Relaxed structures: I4/mmm MoSi2(001) on F-43m AlSb(110)

8 cells of MoSi2(001) on 3 of AlSb(110), with [100] along [001]; the film is strained by +2.2% and −3.6% in the plane and +0.7% along its normal. The learned potential PET-MAD placed the film on the substrate, for up to three pairs of terminations. DFT then relaxed up to 6 Å on each side of the interface, with the rest of the substrate held and the rest of the film rigid, and the same atoms of each slab alone.

The strained slab of I4/mmm MoSi2(001) alone (24 Mo and 48 Si atoms), relaxed in r2SCAN+rVV10:
72
Lattice="0 6.1652 0 -13.0783 0 0 0 0 24" pbc="T T F"
Si -10.048 2.028 6.875
Si -6.778 2.028 6.874
Si -3.509 2.028 6.874
Si -0.239 2.028 6.874
Si -10.048 5.111 6.875
Si -6.778 5.111 6.875
Si -3.508 5.111 6.874
Si -0.239 5.111 6.874
Mo -11.683 0.487 8.107
Mo -8.413 0.487 8.107
Mo -5.143 0.487 8.107
Mo -1.874 0.487 8.107
Mo -11.683 3.57 8.107
Mo -8.413 3.57 8.107
Mo -5.143 3.57 8.107
Mo -1.874 3.57 8.107
Si -10.048 2.029 9.383
Si -6.778 2.029 9.383
Si -3.509 2.029 9.383
Si -0.239 2.029 9.383
Si -10.048 5.111 9.383
Si -6.778 5.111 9.383
Si -3.509 5.111 9.383
Si -0.239 5.111 9.383
Si -11.683 0.487 10.691
Si -8.413 0.487 10.691
Si -5.144 0.487 10.691
Si -1.874 0.487 10.691
Si -11.683 3.57 10.691
Si -8.413 3.57 10.691
Si -5.144 3.57 10.691
Si -1.874 3.57 10.691
Mo -10.048 2.029 12.001
Mo -6.779 2.029 12.001
Mo -3.509 2.029 12.001
Mo -0.239 2.029 12.001
Mo -10.048 5.112 12.001
Mo -6.779 5.112 12.001
Mo -3.509 5.112 12.001
Mo -0.239 5.112 12.001
Si -11.683 0.487 13.281
Si -8.413 0.487 13.281
Si -5.143 0.487 13.281
Si -1.874 0.487 13.281
Si -11.683 3.57 13.281
Si -8.413 3.57 13.281
Si -5.143 3.57 13.281
Si -1.874 3.57 13.281
Si -10.048 2.028 14.59
Si -6.779 2.028 14.59
Si -3.509 2.028 14.59
Si -0.239 2.028 14.59
Si -10.048 5.11 14.59
Si -6.779 5.11 14.59
Si -3.509 5.11 14.59
Si -0.239 5.11 14.59
Mo -11.684 0.487 15.839
Mo -8.414 0.487 15.839
Mo -5.144 0.487 15.839
Mo -1.875 0.487 15.839
Mo -11.684 3.57 15.839
Mo -8.414 3.57 15.839
Mo -5.144 3.57 15.839
Mo -1.875 3.57 15.839
Si -10.047 2.027 17.099
Si -6.777 2.027 17.099
Si -3.508 2.027 17.099
Si -0.238 2.027 17.099
Si -10.047 5.109 17.099
Si -6.777 5.109 17.099
Si -3.508 5.109 17.099
Si -0.238 5.109 17.099
